Relaxed point defects in Li2HfSe3 (C2/m)

Each is one defect in a periodic cell, named by the atoms that it adds and removes. Nearby atoms may have rearranged, and its site needn't be the most stable one. Unless it was free, the lattice is the bulk crystal's, which may come from another functional.

One Se vacancy (Hf8Li16Se23, charge +2), loosely relaxed in r2SCAN+rVV10:
47
Lattice="-5.5445 -5.7527 6.3319 -5.5445 5.7527 6.3319 -7.7458 -5.7527 -6.3241" pbc="T T T"
Hf -9.164 -3.878 -2.948
Se -7.672 -2.065 -1.759
Se -7.782 -5.717 -1.685
Se -11.025 -7.725 -1.594
Se -11.182 -3.789 -1.534
Li -6.635 -3.809 -0.029
Li -3.329 -1.982 0.041
Li -9.928 -1.9 0.013
Li -6.66 -0.009 0.033
Li -9.922 -5.785 0.058
Se -8.993 -7.786 1.607
Se -8.875 -3.794 1.619
Se -5.561 -1.973 1.628
Se -12.217 -1.948 1.62
Se -8.814 -0.027 1.593
Se -2.073 0.054 1.625
Se -12.081 -5.81 1.668
Li -7.708 -5.738 3.139
Hf -11.078 -3.746 3.092
Li -4.482 -0.029 3.125
Hf -7.779 1.898 3.121
Li -14.402 -5.762 3.197
Hf -4.423 -3.806 3.189
Hf -14.41 -1.926 3.192
Hf -7.736 -1.943 3.154
Li -10.962 -0.179 3.264
Hf -10.896 -7.427 3.377
Se -9.982 1.956 4.629
Se -13.222 -3.771 4.68
Se -6.583 -3.758 4.739
Se -9.913 -2.015 4.703
Se -6.758 0.01 4.694
Se -6.66 3.76 4.66
Se -16.733 -5.75 4.75
Se -9.95 -5.658 4.812
Li -15.318 -3.893 6.146
Li -5.653 -1.738 6.178
Li -12.198 -1.915 6.32
Li -8.861 0 6.333
Li -8.825 -3.772 6.418
Li -5.648 1.906 6.402
Se -11.004 0.022 7.928
Se -11.133 -3.756 7.954
Se -7.754 -2.021 8.03
Se -7.786 1.973 7.979
Hf -10.061 -1.847 9.456
Li -11.209 -0.155 12.478

One interstitial Se atom (Hf8Li16Se25, charge -2), loosely relaxed in r2SCAN+rVV10:
49
Lattice="-5.5445 -5.7527 6.3319 -5.5445 5.7527 6.3319 -7.7458 -5.7527 -6.3241" pbc="T T T"
Hf -8.947 -3.794 -3.056
Se -11.009 -7.68 -1.582
Se -11.114 -3.763 -1.616
Se -7.81 -5.71 -1.539
Se -7.809 -1.961 -1.527
Li -9.97 -5.685 0.048
Li -10.033 -1.991 0.009
Li -3.259 -1.949 -0.002
Li -13.33 -7.694 0.056
Li -6.609 -3.857 0.051
Li -13.135 -3.847 0.1
Li -6.636 0.052 0.07
Se -9.556 -8.05 1.378
Se -5.565 -1.979 1.635
Se -8.789 -0.012 1.633
Se -12.413 -9.639 1.697
Se -12.198 -5.74 1.679
Se -8.891 -3.797 1.67
Se -12.137 -1.917 1.739
Se -2.148 -0.028 1.672
Hf -7.764 2.16 2.966
Hf -11.209 -7.781 3.225
Li -14.439 -5.744 3.202
Hf -11.074 -3.864 3.162
Hf -4.325 -3.774 3.2
Hf -14.397 -1.891 3.231
Hf -7.684 -1.851 3.178
Li -4.36 -0.094 3.232
Li -11.035 0.044 3.223
Li -7.94 -5.481 3.425
Se -6.662 0.017 4.641
Se -16.751 -5.812 4.687
Se -10.08 -5.811 4.719
Se -13.245 -3.792 4.749
Se -6.568 -3.784 4.693
Se -9.871 -2.03 4.728
Se -9.881 1.995 4.675
Se -6.52 3.592 4.926
Li -12.086 -1.896 5.877
Li -15.692 -4.17 6.239
Li -8.511 -0.093 6.213
Li -5.592 5.66 6.327
Li -8.864 -3.834 6.43
Se -10.366 0.351 7.693
Se -7.79 -1.98 8
Se -7.614 2.061 8.014
Se -10.919 -4.109 8.077
Se -12.521 -1.373 8.223
Hf -10.194 -1.839 9.302

One interstitial Se atom (Hf8Li16Se25, charge -1, atomic moments summing to 0.7 μB), relaxed in r2SCAN+rVV10:
49
Lattice="-5.5445 -5.7527 6.3319 -5.5445 5.7527 6.3319 -7.7458 -5.7527 -6.3241" pbc="T T T"
Hf -8.932 -3.833 -3.093
Se -10.996 -7.684 -1.581
Se -7.811 -5.732 -1.567
Se -11.103 -3.767 -1.631
Se -7.815 -1.982 -1.52
Li -9.98 -5.665 0.024
Li -6.609 -3.855 0.03
Li -10.044 -1.978 0.016
Li -3.276 -1.959 0.011
Li -13.313 -7.666 0.065
Li -13.17 -3.871 0.092
Li -6.646 0.013 0.059
Se -9.492 -8.076 1.425
Se -5.552 -2.007 1.639
Se -8.766 -0.002 1.645
Se -12.343 -9.592 1.686
Se -12.165 -5.756 1.677
Se -8.89 -3.773 1.662
Se -12.158 -1.934 1.716
Se -2.142 -0.026 1.651
Hf -7.735 2.148 3.002
Hf -11.06 -3.858 3.148
Li -14.429 -5.751 3.187
Hf -4.332 -3.77 3.248
Hf -14.382 -1.914 3.205
Hf -7.681 -1.843 3.176
Li -4.383 -0.07 3.202
Li -11.032 0.047 3.212
Hf -11.233 -7.756 3.293
Li -7.954 -5.413 3.489
Se -6.667 0.04 4.646
Se -16.736 -5.822 4.706
Se -10.078 -5.801 4.728
Se -13.246 -3.804 4.726
Se -6.563 -3.76 4.721
Se -9.867 -2.021 4.715
Se -9.871 1.987 4.696
Se -6.519 3.623 4.911
Li -12.067 -1.94 5.888
Li -15.574 -4.172 6.176
Li -8.576 -0.148 6.202
Li -5.562 5.707 6.339
Li -8.824 -3.811 6.418
Se -10.459 0.227 7.781
Se -10.952 -4.029 8.015
Se -7.779 -1.984 8.013
Se -7.678 2.019 8.005
Se -12.701 -1.25 8.156
Hf -10.167 -1.894 9.364

One interstitial Hf atom (Hf9Li16Se24, charge +4), loosely relaxed in r2SCAN+rVV10:
49
Lattice="-5.5445 -5.7527 6.3319 -5.5445 5.7527 6.3319 -7.7458 -5.7527 -6.3241" pbc="T T T"
Hf -8.847 -3.935 -3.193
Se -10.885 -7.726 -1.658
Se -11.147 -3.85 -1.704
Se -7.815 -5.796 -1.591
Se -7.866 -2.048 -1.593
Li -10.016 -5.72 -0.086
Li -6.642 -3.791 -0.068
Li -10.067 -1.943 -0.129
Li -6.849 -0.043 -0.01
Li -13.115 -7.602 0.085
Li -13.205 -3.931 0.139
Li -3.372 -2.002 0.053
Li -13.157 0.014 0.112
Se -9.233 -8.005 1.511
Se -2.133 -0.029 1.525
Se -12.064 -5.802 1.618
Se -12.074 -2.051 1.616
Se -5.514 -1.991 1.59
Se -8.816 -0.189 1.63
Se -12.243 -9.576 1.681
Se -8.595 -4.27 1.917
Hf -7.269 -6.598 2.182
Li -14.379 -5.769 3.103
Hf -14.321 -1.955 3.061
Li -4.308 -0.181 3.139
Hf -7.962 1.682 3.15
Hf -11.09 -3.948 3.203
Hf -4.245 -3.711 3.155
Hf -7.558 -2.015 3.186
Li -11.081 -0.049 3.197
Hf -11.278 -7.729 3.29
Se -6.771 4.034 4.496
Li -8.069 -5.151 4.633
Se -13.263 -3.838 4.63
Se -6.588 0.068 4.585
Se -16.662 -5.762 4.705
Se -9.765 -2.133 4.665
Se -9.965 1.922 4.717
Se -6.3 -3.602 4.807
Se -10.3 -5.865 4.897
Li -12.003 -1.97 5.661
Li -8.643 -0.098 6.136
Li -15.481 -4.051 6.172
Li -9.241 -3.737 6.687
Se -10.63 0.113 7.76
Se -11.48 -3.231 7.86
Se -7.742 -2.023 7.916
Se -7.685 1.964 7.877
Hf -9.718 -1.907 9.507

One interstitial Hf atom (Hf9Li16Se24, charge +3, atomic moments summing to 0.6 μB), relaxed in r2SCAN+rVV10:
49
Lattice="-5.5445 -5.7527 6.3319 -5.5445 5.7527 6.3319 -7.7458 -5.7527 -6.3241" pbc="T T T"
Hf -8.808 -3.849 -3.164
Se -11.037 -7.794 -1.671
Se -7.808 -5.794 -1.661
Se -11.033 -3.793 -1.673
Se -7.676 -1.965 -1.669
Li -10.044 -5.795 -0.2
Li -6.572 -3.844 -0.175
Li -9.967 -1.895 -0.176
Li -13.24 -7.641 0.037
Li -13.24 -3.941 0.035
Li -6.635 -0.042 0.019
Li -3.551 -2.29 0.092
Li -12.868 -0.04 0.226
Se -8.85 -7.749 1.522
Se -8.856 -3.839 1.526
Se -8.809 -0.042 1.541
Se -12.191 -9.53 1.573
Se -12.049 -5.791 1.566
Se -12.194 -2.055 1.575
Se -5.571 -2.026 1.574
Se -2.105 -0.036 1.663
Hf -7.719 -5.792 2.871
Hf -11.113 -7.74 3.106
Li -14.369 -5.794 3.113
Hf -11.116 -3.842 3.111
Hf -4.333 -3.836 3.089
Hf -7.755 -1.895 3.085
Li -11.088 -0.041 3.142
Li -4.418 -0.041 3.076
Hf -7.751 1.814 3.083
Hf -14.363 -1.982 3.166
Se -6.643 3.805 4.546
Se -16.701 -5.794 4.644
Se -9.902 -5.795 4.598
Se -6.645 -3.891 4.554
Se -9.92 -1.999 4.612
Se -6.683 -0.043 4.63
Se -9.923 1.913 4.604
Se -13.223 -3.867 4.663
Li -7.707 -5.796 5.679
Li -15.504 -3.943 6.154
Li -12.118 -1.99 6.159
Li -8.802 -0.04 6.191
Li -9.062 -3.562 6.424
Se -11.009 -0.04 7.831
Se -11.112 -3.811 7.902
Se -7.743 -1.976 7.906
Se -7.747 1.899 7.906
Hf -9.874 -2.002 9.418

Se in place of one Li atom (Hf8Li15Se25, charge +1), relaxed in r2SCAN+rVV10:
48
Lattice="-5.5445 -5.7527 6.3319 -5.5445 5.7527 6.3319 -7.7458 -5.7527 -6.3241" pbc="T T T"
Hf -9.058 -3.821 -3.047
Se -10.823 -7.766 -1.789
Se -7.755 -5.716 -1.699
Se -7.755 -1.971 -1.612
Se -11.136 -3.834 -1.536
Li -9.942 -5.792 -0.021
Li -6.645 -3.801 0.001
Li -9.891 -1.977 -0.003
Li -3.403 -1.981 0.005
Li -13.289 -0.035 0.008
Se -12.365 -9.374 1.567
Se -8.959 -7.736 1.608
Se -12.081 -1.968 1.57
Se -5.535 -1.972 1.617
Se -8.83 0.018 1.585
Se -2.124 0.026 1.581
Se -12.083 -5.727 1.667
Se -8.803 -3.82 1.714
Li -7.855 -5.927 3.103
Hf -4.23 -3.818 3.055
Hf -14.271 -1.866 3.054
Hf -7.752 -1.824 3.08
Li -4.429 -0.041 3.135
Hf -7.79 1.969 3.14
Li -14.405 -5.793 3.202
Hf -11.042 -3.787 3.2
Li -10.979 -0.176 3.234
Hf -11.083 -7.572 3.252
Se -10.035 1.93 4.615
Se -13.206 -3.751 4.675
Se -9.871 -1.986 4.728
Se -6.754 0.022 4.669
Se -16.711 -5.73 4.755
Se -10.004 -5.74 4.753
Se -6.469 -3.626 4.768
Se -6.753 3.786 4.77
Li -15.466 -3.838 6.244
Li -12.191 -5.736 6.334
Se -5.545 -2.034 6.326
Li -12.193 -1.923 6.337
Li -5.544 1.916 6.329
Li -8.912 -3.84 6.425
Li -8.895 -0.039 6.356
Se -7.699 1.92 7.871
Se -11.174 -3.754 7.993
Se -11.078 0.041 8.037
Se -8.01 -2.014 8.125
Hf -10.11 -1.867 9.612

Se in place of one Li atom (Hf8Li15Se25, charge +3), loosely relaxed in r2SCAN+rVV10:
48
Lattice="-5.5445 -5.7527 6.3319 -5.5445 5.7527 6.3319 -7.7458 -5.7527 -6.3241" pbc="T T T"
Li -7.816 -5.753 -6.18
Hf -8.862 -3.863 -3.163
Se -7.751 -1.896 -1.659
Se -11.045 -7.728 -1.646
Se -7.8 -5.755 -1.644
Se -11.043 -3.776 -1.647
Li -9.92 -5.753 -0.156
Li -3.375 -1.77 -0.158
Li -6.623 -3.953 0.127
Li -10.027 -1.96 0.062
Li -6.592 -0.001 0.052
Se -12.233 -9.533 1.638
Se -8.905 -7.702 1.604
Se -8.906 -3.805 1.602
Se -12.235 -1.974 1.637
Se -5.575 -1.998 1.598
Se -8.777 0.002 1.612
Se -2.182 0.002 1.634
Se -12.232 -5.751 1.66
Hf -10.997 -7.724 3.139
Se -14.424 -5.751 3.146
Hf -10.996 -3.777 3.146
Li -11.076 -0.001 3.137
Li -7.764 -5.752 3.152
Hf -4.537 -3.788 3.179
Hf -14.41 -1.89 3.165
Hf -7.77 -1.893 3.151
Li -4.448 0 3.18
Hf -7.767 1.893 3.161
Se -16.595 -5.756 4.663
Se -10.066 -5.754 4.675
Se -13.298 -3.857 4.674
Se -6.628 -3.803 4.714
Se -9.946 -1.996 4.723
Se -6.753 -0.003 4.7
Se -9.95 2 4.724
Se -6.627 3.804 4.715
Li -8.919 -3.984 6.171
Li -5.492 -1.957 6.248
Li -8.946 0.001 6.247
Li -5.49 1.956 6.242
Li -15.572 -3.792 6.391
Li -12.167 -1.794 6.465
Se -11.123 -3.758 7.931
Se -7.771 -1.882 7.975
Se -11.009 0.002 7.973
Se -7.773 1.881 7.975
Hf -10.083 -1.969 9.503

Se in place of one Li atom (Hf8Li15Se25, charge -1), loosely relaxed in r2SCAN+rVV10:
48
Lattice="-5.5445 -5.7527 6.3319 -5.5445 5.7527 6.3319 -7.7458 -5.7527 -6.3241" pbc="T T T"
Hf -8.786 -3.816 -3.152
Se -10.97 -7.765 -1.627
Se -7.784 -5.755 -1.637
Se -10.963 -3.706 -1.587
Se -7.61 -2.039 -1.594
Li -3.413 -1.826 -0.094
Li -13.229 -7.686 -0.036
Li -9.917 -5.749 0.014
Li -13.266 -3.824 0.019
Li -6.563 -3.841 0.009
Li -0.502 -0.02 -0.003
Li -9.867 -1.954 0.075
Se -12.182 -9.519 1.649
Se -8.836 -7.701 1.643
Se -12.067 -5.748 1.592
Se -8.853 -3.785 1.633
Se -12.193 -1.953 1.635
Se -8.712 0.007 1.588
Se -5.502 -2.023 1.655
Se -2.217 0.045 1.72
Hf -11.08 -7.651 3.147
Li -7.708 -5.731 3.149
Hf -11.09 -3.821 3.146
Hf -7.66 -1.951 3.13
Hf -14.377 -1.941 3.144
Li -11.031 0.011 3.144
Hf -7.685 1.922 3.138
Hf -4.217 -3.98 3.163
Li -4.45 -0.003 3.183
Se -15.628 -6.013 3.375
Se -9.91 -1.96 4.646
Se -9.895 1.972 4.645
Se -10.013 -5.738 4.687
Se -13.226 -3.762 4.685
Se -6.574 -3.77 4.651
Se -6.669 -0.005 4.696
Se -6.591 3.775 4.667
Se -17.042 -5.611 5.274
Li -8.949 -3.885 6.19
Li -12.131 -5.761 6.315
Li -12.129 -1.957 6.307
Li -8.848 0.015 6.268
Li -15.371 -3.727 6.384
Se -7.751 -2.179 7.705
Se -7.793 2.248 7.722
Se -11.045 -3.749 7.982
Se -10.987 -0.004 7.95
Hf -9.863 -1.856 9.544

Se in place of one Li atom (Hf8Li15Se25, charge -3), relaxed in r2SCAN+rVV10:
48
Lattice="-5.5445 -5.7527 6.3319 -5.5445 5.7527 6.3319 -7.7458 -5.7527 -6.3241" pbc="T T T"
Hf -8.824 -3.747 -3.139
Se -10.97 -7.805 -1.577
Se -7.79 -5.752 -1.627
Se -10.971 -3.697 -1.578
Se -7.576 -2 -1.563
Li -9.954 -1.772 -0.112
Li -3.527 -1.835 -0.143
Li -13.271 -7.733 0.014
Li -9.874 -5.762 0.009
Li -13.265 -3.78 0.018
Li -6.521 -3.844 -0.004
Li -6.515 0.007 0.096
Se -8.858 -7.749 1.595
Se -12.006 -5.75 1.588
Se -8.859 -3.756 1.593
Se -8.748 0.006 1.57
Se -12.186 -9.52 1.683
Se -12.183 -1.982 1.684
Se -5.484 -2.015 1.673
Se -2.18 0.005 1.828
Hf -11.069 -7.694 3.145
Li -7.7 -5.756 3.09
Hf -7.67 -1.933 3.096
Hf -7.66 1.929 3.105
Se -15.421 -5.749 3.203
Hf -11.073 -3.811 3.152
Hf -14.371 -1.998 3.187
Li -11.071 0.002 3.181
Li -4.451 -0.001 3.165
Se -6.592 -3.747 4.601
Se -9.875 -1.943 4.644
Se -9.877 1.944 4.646
Se -6.592 3.754 4.599
Se -9.965 -5.752 4.674
Se -6.664 -0.001 4.7
Se -13.123 -3.749 4.769
Se -17.42 -5.756 5.38
Li -6.381 -5.757 6.147
Li -15.497 -3.991 6.211
Li -9.049 -3.917 6.18
Li -12.067 -1.904 6.332
Li -8.596 0.011 6.633
Se -7.812 -2.373 7.667
Se -7.812 2.381 7.666
Se -10.967 0.004 7.929
Se -11.029 -3.732 8.001
Hf -9.662 -1.678 9.577
Hf -9.66 1.68 9.583

Se in place of one Li atom (Hf8Li15Se25, charge +2, atomic moments summing to 0.7 μB), relaxed in r2SCAN+rVV10:
48
Lattice="-5.5445 -5.7527 6.3319 -5.5445 5.7527 6.3319 -7.7458 -5.7527 -6.3241" pbc="T T T"
Li -7.818 -5.753 -6.214
Hf -8.865 -3.893 -3.167
Se -7.741 -1.977 -1.651
Se -11.052 -7.698 -1.635
Se -7.782 -5.757 -1.613
Se -11.051 -3.806 -1.636
Li -9.916 -5.753 -0.126
Li -3.35 -1.785 -0.134
Li -10.018 -1.965 0.044
Li -6.627 -0.002 0.016
Li -6.641 -3.957 0.108
Se -12.225 -9.562 1.627
Se -8.916 -7.705 1.62
Se -8.918 -3.802 1.619
Se -5.593 -1.993 1.59
Se -12.226 -1.946 1.627
Se -8.784 0.002 1.615
Se -2.205 0.003 1.595
Se -12.235 -5.751 1.685
Li -11.07 -0.001 3.144
Hf -11.033 -7.747 3.161
Se -14.416 -5.752 3.158
Li -7.764 -5.752 3.154
Hf -11.032 -3.758 3.169
Hf -4.493 -3.765 3.153
Hf -14.413 -1.86 3.157
Hf -7.77 -1.903 3.152
Li -4.458 0 3.172
Hf -7.768 1.903 3.162
Se -16.587 -5.755 4.642
Se -10.086 -5.755 4.672
Se -13.29 -3.778 4.681
Se -6.614 -3.799 4.693
Se -9.935 -1.989 4.728
Se -6.747 -0.002 4.7
Se -9.937 1.991 4.729
Se -6.612 3.8 4.693
Li -8.894 -3.969 6.194
Li -5.508 -1.964 6.27
Li -8.907 0.002 6.293
Li -5.507 1.964 6.266
Li -15.563 -3.786 6.374
Li -12.186 -1.793 6.446
Se -11.14 -3.763 7.923
Se -7.784 -1.975 7.965
Se -10.991 0.002 7.973
Se -7.788 1.978 7.964
Hf -10.04 -1.989 9.477

Se in place of one Li atom (Hf8Li15Se25, charge -2, atomic moments summing to 0.7 μB), loosely relaxed in r2SCAN+rVV10:
48
Lattice="-5.5445 -5.7527 6.3319 -5.5445 5.7527 6.3319 -7.7458 -5.7527 -6.3241" pbc="T T T"
Hf -8.804 -3.808 -3.167
Se -10.961 -7.796 -1.591
Se -7.771 -5.754 -1.625
Se -10.961 -3.708 -1.591
Se -7.607 -2.033 -1.602
Li -3.47 -1.863 -0.112
Li -13.263 -7.695 0.016
Li -9.907 -5.754 0.001
Li -13.261 -3.804 0.012
Li -6.532 -3.834 -0.004
Li -9.906 -1.883 -0.014
Li -6.54 0.001 0.031
Se -8.852 -7.728 1.604
Se -12.042 -5.75 1.593
Se -8.853 -3.775 1.601
Se -8.721 0.005 1.573
Se -12.174 -9.514 1.671
Se -12.174 -1.99 1.672
Se -5.488 -2.017 1.658
Se -2.221 0.003 1.763
Li -7.696 -5.751 3.1
Hf -7.668 -1.945 3.1
Hf -7.662 1.944 3.11
Hf -11.063 -7.671 3.15
Hf -4.185 -4.016 3.245
Hf -11.065 -3.833 3.155
Hf -14.354 -1.944 3.159
Li -11.039 0.002 3.157
Li -4.454 0.002 3.175
Se -15.512 -5.751 3.381
Se -6.593 -3.747 4.624
Se -9.887 -1.955 4.639
Se -9.887 1.957 4.639
Se -6.592 3.752 4.624
Se -9.976 -5.753 4.683
Se -13.153 -3.719 4.731
Se -6.661 -0.002 4.673
Se -17.318 -5.756 5.333
Li -6.306 -5.749 6.182
Li -9.008 -3.886 6.215
Li -15.449 -3.866 6.319
Li -12.079 -1.917 6.334
Li -8.741 0 6.399
Se -7.788 -2.273 7.708
Se -7.79 2.273 7.706
Se -10.95 0.003 7.947
Se -11.032 -3.733 7.989
Hf -9.729 -1.739 9.572

Se in place of one Hf atom (Hf7Li16Se25, charge -2), loosely relaxed in r2SCAN+rVV10:
48
Lattice="-5.5445 -5.7527 6.3319 -5.5445 5.7527 6.3319 -7.7458 -5.7527 -6.3241" pbc="T T T"
Se -11.028 -7.771 -1.651
Se -7.759 -5.815 -1.567
Se -11.146 -3.824 -1.582
Se -7.661 -1.727 -1.262
Li -9.941 -5.745 -0.126
Li -10.012 -2.024 -0.074
Li -6.722 -3.883 -0.038
Li -3.34 -1.943 0.077
Se -11.997 -9.749 1.388
Se -2.229 -0.091 1.535
Se -12.163 -5.769 1.583
Se -8.915 -3.795 1.645
Se -12.222 -2.022 1.644
Se -8.992 -7.728 1.65
Se -5.571 -2.013 1.665
Se -8.818 -0.015 1.655
Se -13.816 -8.865 2.842
Hf -11.401 -7.743 3.119
Li -7.81 -5.763 3.135
Hf -4.394 -3.899 3.117
Hf -14.401 -1.704 3.141
Li -4.359 0.021 3.142
Hf -7.872 1.952 3.13
Hf -11.091 -3.885 3.208
Hf -7.746 -1.955 3.171
Li -11.128 -0.11 3.24
Li -14.405 -5.691 3.264
Se -10.084 -5.813 4.64
Se -13.262 -3.769 4.685
Se -6.616 -3.81 4.676
Se -9.912 -2.051 4.728
Se -6.779 -0.001 4.69
Se -10.031 1.97 4.677
Se -6.707 3.788 4.676
Se -16.732 -5.799 4.753
Li -5.468 -1.905 6.146
Li -15.295 -3.801 6.212
Li -8.902 0.213 6.249
Li -12.242 -1.895 6.278
Li -5.558 1.957 6.254
Li -12.111 -5.574 6.394
Li -8.819 -3.925 6.399
Li -5.635 5.622 6.368
Se -7.816 -1.875 7.944
Se -10.927 -0.071 7.947
Se -11.168 -3.774 7.98
Se -7.773 1.941 7.998
Hf -9.984 -2.06 9.644

Se in place of one Hf atom (Hf7Li16Se25, charge -4), loosely relaxed in r2SCAN+rVV10:
48
Lattice="-5.5445 -5.7527 6.3319 -5.5445 5.7527 6.3319 -7.7458 -5.7527 -6.3241" pbc="T T T"
Li -7.797 -5.761 -6.169
Se -5.874 -4.334 -4.703
Se -11.074 -7.763 -1.593
Se -7.828 -5.823 -1.554
Se -11.143 -3.805 -1.587
Se -7.649 -1.782 -1.413
Li -9.909 -2.021 -0.211
Li -9.979 -5.698 -0.115
Li -6.776 -3.828 -0.104
Li -3.311 -1.996 0.098
Se -2.293 -0.139 1.545
Se -12.073 -5.739 1.6
Se -8.938 -3.716 1.645
Se -8.918 -7.659 1.71
Se -12.276 -2.048 1.68
Se -5.568 -1.984 1.712
Se -8.701 0.002 1.686
Se -13.494 -8.916 1.787
Hf -11.431 -7.883 3.093
Hf -4.457 -3.909 3.15
Li -14.432 -5.896 3.219
Li -7.829 -5.687 3.163
Hf -11.111 -3.923 3.237
Hf -7.765 -1.915 3.192
Hf -14.443 -1.725 3.158
Li -4.376 0.055 3.171
Hf -7.829 2.014 3.208
Li -11.203 -0.27 3.441
Se -10.05 -5.797 4.651
Se -13.289 -3.812 4.691
Se -6.654 -3.775 4.698
Se -9.937 -2.052 4.737
Se -6.772 0.04 4.74
Se -6.679 3.819 4.721
Se -16.767 -5.79 4.764
Se -9.966 1.995 4.784
Li -5.551 -1.73 6.094
Li -15.307 -3.663 6.211
Li -12.116 -5.729 6.307
Li -12.326 -1.904 6.312
Li -5.521 1.974 6.251
Li -8.974 0.111 6.378
Li -8.872 -3.859 6.498
Se -8.087 -1.747 7.883
Se -11.196 -3.773 7.986
Se -11.142 0.025 8.018
Se -7.811 1.903 8.051
Hf -9.926 -2.029 9.578

Se in place of one Hf atom (Hf7Li16Se25, charge -1, atomic moments summing to 0.7 μB), relaxed in r2SCAN+rVV10:
48
Lattice="-5.5445 -5.7527 6.3319 -5.5445 5.7527 6.3319 -7.7458 -5.7527 -6.3241" pbc="T T T"
Se -8.858 -3.742 -3.255
Se -7.842 -5.76 -1.654
Se -11.033 -7.767 -1.632
Se -11.066 -3.792 -1.648
Se -7.607 -1.77 -1.489
Li -9.959 -5.741 -0.063
Li -6.689 -3.815 -0.063
Li -9.932 -1.956 -0.064
Li -13.267 -7.671 -0.016
Li -3.334 -2.061 0.019
Li -0.045 -0.027 0.022
Se -2.251 -0.193 1.465
Se -8.949 -7.754 1.628
Se -12.081 -5.722 1.619
Se -8.886 -3.766 1.621
Se -12.211 -1.976 1.607
Se -5.565 -2 1.639
Se -8.815 0.002 1.626
Se -12.278 -9.469 1.689
Li -7.749 -5.731 3.115
Hf -14.441 -1.839 3.094
Li -4.393 -0.01 3.136
Hf -7.792 1.929 3.128
Li -14.352 -5.773 3.211
Hf -4.423 -3.86 3.156
Hf -11.077 -3.796 3.167
Hf -7.738 -1.926 3.153
Li -11.14 0.004 3.176
Hf -11.135 -7.602 3.264
Se -9.967 -5.699 4.687
Se -6.617 -3.784 4.687
Se -13.241 -3.745 4.678
Se -9.921 -1.959 4.7
Se -6.72 -0.001 4.696
Se -9.953 1.97 4.695
Se -6.648 3.765 4.67
Se -16.74 -5.772 4.754
Li -15.372 -3.856 6.205
Li -8.907 0.107 6.24
Li -12.112 -5.652 6.33
Li -12.198 -1.915 6.314
Li -5.57 1.924 6.339
Li -8.847 -3.854 6.353
Se -10.99 -0.023 7.928
Se -11.138 -3.779 7.956
Se -7.801 -1.987 7.982
Se -7.774 1.868 7.996
Hf -9.993 -1.965 9.535

Se in place of one Hf atom (Hf7Li16Se25, charge -3, atomic moments summing to 0.7 μB), loosely relaxed in r2SCAN+rVV10:
48
Lattice="-5.5445 -5.7527 6.3319 -5.5445 5.7527 6.3319 -7.7458 -5.7527 -6.3241" pbc="T T T"
Se -7.969 -3.256 -3.267
Se -11.054 -7.76 -1.659
Se -11.133 -3.797 -1.603
Se -7.77 -5.903 -1.523
Se -7.686 -1.659 -1.243
Li -9.997 -5.724 -0.144
Li -10.027 -2.003 -0.093
Li -6.74 -3.853 -0.03
Li -3.298 -1.934 0.061
Se -11.953 -9.74 1.276
Se -2.211 -0.073 1.541
Se -12.146 -5.796 1.583
Se -8.928 -3.772 1.632
Se -12.246 -2.025 1.621
Se -8.953 -7.729 1.655
Se -5.58 -1.982 1.663
Se -8.798 0.01 1.664
Hf -11.322 -7.788 3.149
Li -7.814 -5.752 3.149
Hf -4.437 -3.885 3.101
Hf -14.436 -1.733 3.129
Li -4.342 0.036 3.147
Li -14.457 -5.808 3.187
Hf -11.104 -3.902 3.183
Hf -7.769 -1.913 3.178
Li -11.149 -0.08 3.173
Hf -7.833 1.98 3.165
Se -16.742 -5.782 4.714
Se -10.065 -5.795 4.66
Se -13.282 -3.798 4.658
Se -6.644 -3.785 4.671
Se -9.951 -2.033 4.694
Se -6.768 0.009 4.699
Se -10.017 1.941 4.696
Se -6.676 3.798 4.658
Li -15.293 -3.781 6.213
Li -5.53 1.966 6.208
Li -12.237 -1.956 6.313
Li -5.577 -1.976 6.316
Li -5.635 5.654 6.348
Li -12.098 -5.547 6.384
Li -8.799 -3.848 6.442
Li -8.924 0.048 6.374
Se -7.911 -1.828 7.862
Se -11.165 -3.782 7.969
Se -11.074 -0.007 7.968
Se -7.804 1.936 7.984
Hf -9.874 -2.029 9.524

Li in place of one Se atom (Hf8Li17Se23, charge +1), loosely relaxed in r2SCAN+rVV10:
48
Lattice="-5.5445 -5.7527 6.3319 -5.5445 5.7527 6.3319 -7.7458 -5.7527 -6.3241" pbc="T T T"
Hf -8.835 -3.798 -3.088
Se -7.767 -5.73 -1.645
Se -11.026 -3.754 -1.589
Se -7.718 -1.958 -1.576
Se -11.013 -7.771 -1.534
Li -9.932 -5.747 0.02
Li -6.611 -3.802 0.029
Li -3.39 -1.981 -0.009
Li -9.911 -1.93 0.047
Li -6.638 -0.02 0.041
Li -12.241 -9.491 0.125
Se -8.994 -7.797 1.608
Se -12.084 -5.747 1.627
Se -8.802 -0.039 1.636
Se -8.831 -3.806 1.69
Se -12.214 -2.003 1.672
Se -5.547 -1.94 1.677
Se -2.049 0.045 1.652
Hf -7.779 1.916 3.13
Hf -11.134 -7.693 3.192
Li -14.358 -5.752 3.228
Li -7.755 -5.745 3.232
Hf -11.032 -3.862 3.164
Hf -4.425 -3.797 3.158
Hf -14.378 -1.914 3.209
Hf -7.738 -1.934 3.229
Li -11.034 -0.094 3.183
Li -4.435 0.006 3.211
Se -10 1.922 4.636
Se -10.059 -5.788 4.733
Se -13.191 -3.772 4.699
Se -9.924 -1.979 4.71
Se -6.746 0.049 4.708
Se -6.697 3.748 4.671
Se -6.558 -3.695 4.842
Se -16.781 -5.707 4.877
Li -15.07 -3.943 6.238
Li -8.93 0.024 6.341
Li -5.706 5.273 6.303
Li -8.889 -3.801 6.406
Li -12.159 -1.9 6.367
Li -5.593 1.95 6.364
Li -5.901 -1.462 6.49
Se -11.115 -3.756 7.99
Se -7.832 -1.932 8.045
Se -11.036 0.02 8.029
Se -7.801 1.982 7.992
Hf -9.982 -1.906 9.556
